Relaxed surfaces of LaFe5P3 (Cmcm)

Miller indices refer to the conventional cell with roughly a = 3.7 Å, b = 11.7 Å, c = 11.6 Å. A slab's termination, or an adsorbate's site, needn't be the most stable one. Unless it was free, the lattice is the bulk crystal's, which may come from another functional.

A (010) slab (20 Fe, 4 La and 12 P atoms, net moment 52.2 μB), relaxed in r2SCAN:
36
Lattice="3.7235 0 0 0 11.6494 0 0 0 26.1869" pbc="T T F"
Fe 0 6.565 7.931
Fe 0 10.909 7.931
P 1.862 0.589 8.413
P 1.862 5.236 8.413
La 0 2.912 8.488
P 0 8.737 8.62
Fe 1.862 7.478 9.37
Fe 1.862 9.996 9.37
Fe 0 0.076 10.095
Fe 0 5.749 10.095
Fe 1.862 1.675 10.811
Fe 1.862 4.15 10.811
P 1.862 6.408 11.493
P 1.862 11.066 11.493
P 0 2.912 11.64
La 0 8.737 11.911
Fe 0 0.663 12.411
Fe 0 5.162 12.411
Fe 1.862 6.488 13.776
Fe 1.862 10.986 13.776
La 1.862 2.912 14.276
P 1.862 8.737 14.547
P 0 0.583 14.694
P 0 5.242 14.694
Fe 0 7.5 15.375
Fe 0 9.974 15.375
Fe 1.862 5.9 16.092
Fe 1.862 11.574 16.092
Fe 0 1.653 16.817
Fe 0 4.172 16.817
P 1.862 2.912 17.567
La 1.862 8.737 17.699
P 0 6.414 17.774
P 0 11.06 17.774
Fe 1.862 0.74 18.256
Fe 1.862 5.084 18.256

A (001) slab (10 Fe, 2 La and 6 P atoms, net moment 26 μB), relaxed in r2SCAN with the first 7 atoms held:
18
Lattice="3.7235 0 0 1.8617 5.9794 0 0 0 26.0599" pbc="T T F"
Fe 0 0 10.732
P 1.862 1.398 11.337
Fe 1.862 3.696 11.384
Fe 3.723 5.219 12.415
La 3.723 1.844 13.645
P 1.862 4.458 13.645
Fe 3.723 5.219 14.874
P 3.723 1.572 7.82
La 1.862 4.006 7.984
Fe 1.862 0.752 8.976
Fe 3.723 2.295 10.138
P 3.723 4.595 10.119
P 1.862 1.402 15.861
Fe 1.862 3.708 15.881
Fe 3.723 0.021 16.61
Fe 3.723 2.329 17.106
P 3.723 4.586 17.26
Fe 1.862 0.869 18.1

A (113) slab (50 Fe, 10 La and 30 P atoms, net moment 128.9 μB), relaxed in r2SCAN with the first 29 atoms held:
90
Lattice="6.2625 0 0 -2.9418 15.7943 0 0 0 28.7428" pbc="T T F"
Fe 0.172 5.998 12.095
Fe -1.074 15.267 12.123
P 4.374 7.227 12.349
P 0.345 3.738 12.742
Fe 5.328 1.784 13.056
Fe -0.172 13 13.072
Fe 1.107 15.289 13.064
P -1.452 11.046 13.386
P 0.782 7.557 13.779
Fe -1.279 8.786 14.034
Fe 3.287 15.312 14.005
La 1.761 10.37 14.124
Fe 2.975 7.131 14.315
P 1.889 13.362 14.274
Fe 1.074 5.252 14.436
Fe -1.107 6.192 14.375
P -0.782 14.815 14.477
La 2.288 2.013 14.627
Fe 5.328 3.597 14.717
Fe -2.181 12.866 14.745
P 3.267 4.826 14.972
P 5.501 1.337 15.364
Fe -1.279 10.599 15.695
Fe 0 12.888 15.687
Fe 1.279 15.177 15.678
P 3.703 8.645 16.009
P -0.325 5.156 16.401
Fe 2.181 12.911 16.628
Fe 3.877 6.385 16.656
Fe -0.123 3.973 7.959
Fe 4.942 1.771 8.077
P 0.78 15.614 8.121
P 2.89 12.215 8.451
Fe 0.933 13.427 8.834
La -2.23 15.035 8.802
P 0.832 2.183 8.954
P 4.216 3.772 9.111
Fe 2.025 4.13 9.17
Fe 1.067 10.993 9.231
Fe -1.188 11.914 9.213
La 4.484 6.796 9.439
Fe 3.273 10.078 9.415
Fe 2.953 1.674 9.532
P -0.793 9.56 9.495
Fe 1.282 8.409 9.622
P 1.383 6.147 10.002
Fe 0.037 4.163 10.424
Fe 5.165 1.913 10.454
Fe 0.986 15.338 10.465
P -0.376 13.418 10.774
P 1.845 9.965 11.247
Fe 1.093 1.94 11.375
Fe -0.232 11.133 11.389
La 2.857 12.777 11.519
P 3.019 15.763 11.646
Fe -0.032 8.583 11.726
Fe 4.049 9.525 11.733
Fe 2.185 7.636 11.821
P 3.278 1.4 11.875
La 3.382 4.396 12.011
La 0.686 7.977 16.751
Fe 1.868 4.746 16.931
P 0.773 10.979 16.868
Fe 0.002 2.857 17.021
Fe 4.08 3.79 17.021
P -1.911 12.409 17.103
La -1.755 15.39 17.233
Fe 4.284 1.237 17.366
Fe 2.949 10.449 17.363
P 2.201 2.405 17.508
P 1.474 14.742 17.979
Fe 3.988 8.207 18.313
Fe -1.116 10.464 18.264
Fe 0.128 12.808 18.282
P 2.641 6.234 18.763
Fe 2.761 3.956 19.123
Fe 1.121 10.651 19.204
Fe 0.771 2.274 19.34
P 4.838 2.801 19.252
La -0.477 5.593 19.31
Fe 5.243 0.437 19.542
Fe 2.981 1.353 19.516
Fe 1.955 8.248 19.584
P -0.257 8.592 19.589
P 3.263 10.073 19.762
La 3.354 13.073 19.937
Fe 0.178 14.711 19.915
P 1.161 0.127 20.291
Fe -0.898 10.564 20.621
P 0.343 12.509 20.617

A (021) slab (40 Fe, 8 La and 24 P atoms, net moment 100.9 μB), relaxed in r2SCAN:
72
Lattice="7.447 0 0 1.8617 13.0944 0 0 0 26.2792" pbc="T T F"
Fe 1.861 7.71 7.961
P 3.733 8.991 8.588
P 7.438 8.992 8.588
La 1.859 11.276 8.601
La 5.588 11.282 8.568
P 3.706 2.384 8.843
P 7.463 2.366 8.834
Fe 1.87 0.917 9.008
Fe 5.577 0.955 9.033
Fe 3.709 6.839 9.433
Fe 7.461 6.84 9.433
Fe 5.585 8.304 10.03
Fe 1.862 8.362 10.165
Fe 3.68 4.499 10.343
Fe 7.49 4.499 10.346
Fe 5.587 2.862 10.401
P 5.585 5.892 10.437
Fe 1.859 2.732 10.452
P 1.862 5.972 10.52
Fe 3.73 0.822 10.681
Fe 7.439 0.825 10.685
P 3.727 12.358 10.694
P 7.442 12.357 10.705
Fe 3.763 9.934 10.762
Fe 7.409 9.935 10.76
Fe 1.866 11.741 11.836
Fe 5.58 11.736 11.855
P 3.728 2.825 11.976
P 7.442 2.829 11.982
P 5.586 9.423 12.111
P 1.862 9.461 12.148
Fe 1.865 4.335 12.241
Fe 5.583 4.345 12.251
La 3.729 7.155 12.765
La 7.442 7.157 12.758
Fe 3.734 10.638 13.145
Fe 7.436 10.647 13.134
La 1.867 1.035 13.521
La 5.579 1.036 13.514
Fe 3.726 3.846 14.028
Fe 7.444 3.856 14.039
P 1.862 11.825 14.131
P 5.585 11.863 14.168
P 1.866 5.362 14.297
P 5.581 5.367 14.303
Fe 1.858 9.545 14.444
Fe 5.59 9.55 14.424
Fe 3.762 11.351 15.519
Fe 7.408 11.352 15.517
Fe 1.869 7.366 15.594
Fe 5.579 7.369 15.598
P 3.728 8.929 15.575
P 7.443 8.928 15.585
P 7.447 2.22 15.76
P 3.724 2.3 15.843
Fe 7.45 5.459 15.827
Fe 1.819 3.692 15.933
Fe 5.629 3.692 15.936
Fe 3.722 5.329 15.878
Fe 1.861 12.924 16.114
Fe 5.586 12.981 16.25
Fe 1.847 1.352 16.846
Fe 5.6 1.353 16.846
Fe 3.731 7.236 17.246
Fe 7.439 7.274 17.271
P 1.845 5.826 17.445
P 5.603 5.808 17.436
La 1.864 10.009 17.678
La 5.583 10.003 17.711
P 3.732 12.294 17.691
P 7.438 12.295 17.691
Fe 7.447 0.481 18.318

A (041) slab (40 Fe, 8 La and 24 P atoms, net moment 103.6 μB), relaxed in r2SCAN with the first 29 atoms held:
72
Lattice="3.7235 0 0 1.8617 24.0539 0 0 0 28.4276" pbc="T T F"
P 1.862 12.544 12.017
La 3.723 0.61 12.38
Fe 3.723 13.924 12.448
Fe 3.723 19.944 12.472
P 3.723 22.318 12.522
Fe 1.862 15.743 12.766
P 3.723 9.168 13.009
Fe 3.723 11.542 13.059
Fe 3.723 17.562 13.084
La 1.862 6.822 13.152
P 1.862 18.942 13.515
Fe 1.862 3.26 13.612
Fe 1.862 21.321 13.692
P 3.723 4.697 14.157
Fe 1.862 10.101 14.214
P 3.723 15.505 14.271
Fe 3.723 22.935 14.735
Fe 1.862 16.942 14.816
P 1.862 1.26 14.912
Fe 3.723 2.64 15.344
La 1.862 13.38 15.276
Fe 3.723 8.66 15.368
P 3.723 11.034 15.418
Fe 1.862 4.459 15.662
P 1.862 21.938 15.905
Fe 3.723 0.258 15.955
Fe 3.723 6.278 15.98
La 3.723 19.592 16.048
P 1.862 7.658 16.411
Fe 3.723 1.729 7.967
P 1.862 3.145 8.193
Fe 1.862 21.579 9.029
P 1.862 23.856 9.171
Fe 1.862 1.208 9.598
P 1.862 9.521 9.562
Fe 3.723 3.107 9.836
La 3.723 11.759 9.784
P 3.723 20.409 9.841
Fe 1.862 7.266 9.868
Fe 1.862 4.784 10.151
Fe 3.723 22.822 10.203
La 1.862 18.16 10.51
P 3.723 6.17 10.627
Fe 3.723 8.582 10.765
Fe 1.862 14.481 10.806
P 3.723 15.902 11.016
Fe 1.862 21.327 11.322
P 1.862 2.779 11.367
Fe 1.862 10.122 11.823
Fe 3.723 4.199 11.948
Fe 3.723 16.015 16.481
Fe 1.862 10.09 16.662
P 1.862 17.417 17.066
Fe 3.723 22.928 17.105
P 3.723 4.296 17.408
Fe 1.862 5.713 17.624
Fe 3.723 11.599 17.62
P 3.723 14.052 17.814
La 1.862 2.04 17.918
Fe 1.862 21.437 18.225
Fe 1.862 15.418 18.339
La 3.723 8.414 18.64
Fe 3.723 17.1 18.597
P 1.862 23.848 18.588
Fe 1.862 12.954 18.686
Fe 1.862 18.995 18.832
P 1.862 10.654 19.091
P 3.723 20.405 19.253
Fe 3.723 22.68 19.398
Fe 3.723 11.861 19.909
P 1.862 17.064 20.251
Fe 3.723 18.485 20.462

A (150) slab (60 Fe, 12 La and 36 P atoms, net moment 155.6 μB), relaxed in r2SCAN:
108
Lattice="11.6494 0 0 0 11.0637 0 0 0 27.1673" pbc="T T F"
P 8.737 10.229 7.903
P 6.327 5.518 8.234
P 11.148 5.518 8.234
La 2.912 9.954 8.238
P 0.628 0.87 8.534
P 5.197 0.87 8.534
Fe 7.485 1.052 8.534
Fe 9.989 1.052 8.534
Fe 5.855 3.198 8.544
Fe 11.619 3.198 8.544
Fe 6.496 9.891 8.528
Fe 10.979 9.891 8.528
Fe 0.624 7.546 8.668
Fe 5.201 7.546 8.668
P 2.912 7.131 8.931
La 8.737 7.178 8.893
Fe 1.654 5.195 9.173
Fe 4.171 5.195 9.173
P 8.737 2.347 9.949
Fe 7.475 4.305 10.095
Fe 9.999 4.305 10.095
La 2.912 2.099 10.192
P 6.459 8.576 10.369
P 11.015 8.576 10.369
Fe 6.409 1.921 10.525
Fe 11.065 1.921 10.525
Fe 5.958 6.215 10.569
Fe 11.516 6.215 10.569
Fe 0.615 10.677 10.552
Fe 5.21 10.677 10.552
P 0.583 3.945 10.835
P 5.242 3.945 10.835
Fe 1.684 8.151 10.815
Fe 4.141 8.151 10.815
La 8.737 10.404 11.065
P 2.912 10.178 11.244
P 8.737 5.424 11.769
La 2.912 5.203 12.237
Fe 7.519 7.42 12.157
Fe 9.955 7.42 12.157
P 6.415 0.655 12.448
P 11.059 0.655 12.448
Fe 0.083 9.423 12.498
Fe 5.742 9.423 12.498
Fe 6.499 5.018 12.559
Fe 10.975 5.018 12.559
P 0.598 7.085 12.681
P 5.227 7.085 12.681
Fe 0.657 2.705 12.758
Fe 5.168 2.705 12.758
Fe 1.69 0.31 12.906
Fe 4.135 0.31 12.906
La 8.737 2.456 13.108
P 2.912 2.277 13.361
P 8.737 8.589 13.806
La 2.912 8.41 14.06
Fe 7.514 10.556 14.261
Fe 9.96 10.556 14.261
Fe 6.481 8.161 14.409
Fe 10.993 8.161 14.409
P 6.422 3.781 14.487
P 11.052 3.781 14.487
Fe 0.674 5.848 14.608
Fe 5.15 5.848 14.608
Fe 5.908 1.443 14.669
Fe 11.567 1.443 14.669
P 0.59 10.212 14.72
P 5.234 10.212 14.72
La 8.737 5.663 14.93
Fe 1.694 3.446 15.01
Fe 4.131 3.446 15.01
P 2.912 5.442 15.399
P 8.737 0.688 15.923
La 2.912 0.462 16.102
P 6.408 6.921 16.332
P 11.066 6.921 16.332
Fe 7.509 2.715 16.353
Fe 9.966 2.715 16.353
Fe 6.44 0.189 16.615
Fe 11.034 0.189 16.615
Fe 0.133 4.651 16.598
Fe 5.691 4.651 16.598
Fe 0.585 8.945 16.642
Fe 5.24 8.945 16.642
P 0.635 2.29 16.799
P 5.19 2.29 16.799
La 8.737 8.767 16.976
Fe 1.65 6.562 17.073
Fe 4.174 6.562 17.073
P 2.912 8.519 17.218
Fe 7.479 5.671 17.994
Fe 9.996 5.671 17.994
P 8.737 3.735 18.237
La 2.912 3.688 18.275
Fe 6.448 3.32 18.499
Fe 11.026 3.32 18.499
Fe 0.671 0.975 18.639
Fe 5.154 0.975 18.639
Fe 0.03 7.668 18.624
Fe 5.795 7.668 18.624
Fe 1.661 9.815 18.634
Fe 4.164 9.815 18.634
P 6.453 9.996 18.634
P 11.021 9.996 18.634
La 8.737 0.912 18.929
P 0.502 5.348 18.933
P 5.323 5.348 18.933
P 2.912 0.637 19.264

A (112) slab (40 Fe, 8 La and 24 P atoms, net moment 104 μB), relaxed in r2SCAN:
72
Lattice="6.2625 0 0 2.2139 13.6479 0 0 0 28.5501" pbc="T T F"
P 3.76 0.7 8.045
P 0.694 3.308 8.26
La 0.599 0.3 8.585
P 8.027 11.045 8.829
Fe 2.756 2.539 8.981
Fe 6.055 12.262 9.011
Fe 6.357 5.129 9.468
Fe 5.083 2.975 9.618
Fe 3.944 10.876 9.604
Fe 6.211 9.949 9.795
Fe 2.165 9.126 10.157
Fe 3.891 0.779 10.327
P 4.346 8.651 10.403
Fe 6.417 7.451 10.611
Fe 1.021 3.246 10.715
La 3.377 5.89 10.681
P 4.737 12.625 10.871
P 3.266 2.922 11.207
P 5.939 1.403 11.312
P 6.685 5.392 11.686
La 8.02 12.115 11.736
Fe 1.857 1.044 11.844
Fe 4.927 10.516 11.914
P 7.002 9.296 11.969
Fe 5.306 3.541 12.259
Fe 2.94 8.995 12.572
Fe 5.134 8.056 12.72
Fe 4.059 1.291 12.789
Fe 7.351 7.179 13.04
Fe 4.974 12.671 13.211
Fe 5.314 5.63 13.58
P 3.277 6.848 13.581
Fe 6.242 1.477 13.679
La 2.3 4.035 13.785
P 3.703 10.81 13.911
P 2.162 1.077 14.239
P 7.043 13.254 14.311
P 5.501 3.521 14.639
La 6.905 10.296 14.765
Fe 2.962 12.854 14.871
P 5.927 7.483 14.969
Fe 3.89 8.701 14.971
Fe 4.23 1.66 15.339
Fe 1.853 7.152 15.51
Fe 4.071 6.275 15.83
Fe 5.146 13.04 15.761
Fe 6.264 5.336 15.978
Fe 3.899 10.79 16.292
Fe 4.277 3.814 16.637
P 2.202 5.035 16.581
Fe 7.348 13.287 16.706
La 1.184 2.215 16.814
P 2.519 8.939 16.864
P 3.266 12.928 17.238
P 5.938 11.408 17.343
P 4.467 1.705 17.679
Fe 1.921 11.085 17.835
Fe 2.787 6.88 17.939
La 5.827 8.441 17.869
P 4.859 5.679 18.147
Fe 5.314 13.552 18.223
Fe 7.04 5.205 18.394
Fe 2.994 4.382 18.756
Fe 5.26 3.454 18.946
Fe 4.121 11.355 18.932
Fe 2.847 9.201 19.082
Fe 3.15 2.068 19.539
Fe 6.448 11.791 19.569
P 1.178 3.285 19.721
La 0.129 0.383 19.965
P 2.248 11.023 20.29
P 5.444 13.631 20.505

A (131) slab (40 Fe, 8 La and 24 P atoms, net moment 103.6 μB), relaxed in r2SCAN with the first 27 atoms held:
72
Lattice="8.1822 0 0 2.5417 11.963 0 0 0 25.9812" pbc="T T F"
La 4.293 8.175 11.231
P 7.933 4.557 11.262
Fe 7.467 6.883 11.358
Fe 3.814 0.828 11.672
Fe 3.972 11.715 11.75
Fe 5.641 5.053 11.795
Fe 9.851 10.355 11.839
Fe 7.467 9.278 11.917
Fe 3.814 3.223 12.232
P 3.348 5.55 12.327
La 6.988 1.931 12.358
P 1.987 1.834 12.771
Fe 1.43 4.154 12.778
P 7.933 11.406 12.862
Fe 5.641 10.725 13.119
P 3.348 10.044 13.377
Fe 7.309 5.333 13.461
P 6.752 7.653 13.468
P 5.392 3.938 13.912
La 1.751 7.556 13.881
Fe 4.925 6.264 14.007
Fe 1.273 0.209 14.322
Fe 3.099 4.434 14.444
Fe 9.612 11.096 14.399
Fe 7.309 9.736 14.489
Fe 4.925 8.659 14.567
P 8.988 4.931 14.977
Fe 10.469 11.794 7.875
P 8.161 11.397 7.968
P 3.588 8.986 8.246
P 2.148 5.273 8.512
Fe 3.952 6.71 8.457
La 6.832 8.878 8.614
Fe 1.763 7.555 8.814
Fe 3.84 0.349 9.188
Fe 6.314 1.348 9.189
Fe 8.127 5.688 9.17
Fe 9.891 9.933 9.274
Fe 4.101 10.986 9.284
P 5.863 6.124 9.531
La 1.418 2.579 9.664
Fe 6.292 3.82 9.745
P 4.427 2.472 9.988
Fe 3.881 4.771 10.1
P 7.942 0.063 10.248
Fe 8.163 11.309 10.457
P 5.853 10.627 10.73
Fe 1.671 5.959 10.811
P 9.268 8.288 10.852
Fe 1.336 2.622 14.928
La 4.471 1.351 14.999
P 7.697 1.155 15.433
Fe 7.079 3.509 15.444
P 5.428 10.847 15.467
Fe 3.114 10.206 15.767
Fe 4.888 4.733 16.133
P 8.99 9.454 16.066
P 4.367 7.029 16.255
Fe 2.469 5.704 16.451
La 7.327 6.915 16.535
P 2.913 3.405 16.729
Fe 7.181 10.592 16.865
Fe 2.503 8.183 17.025
Fe 4.954 9.18 16.995
Fe 8.828 3.823 17.081
Fe 9.606 11.448 17.13
Fe 7.026 1.944 17.433
La 1.95 0.65 17.642
P 6.633 4.243 17.737
Fe 4.834 2.831 17.773
P 5.164 0.573 17.98
P 3.187 10.087 18.189
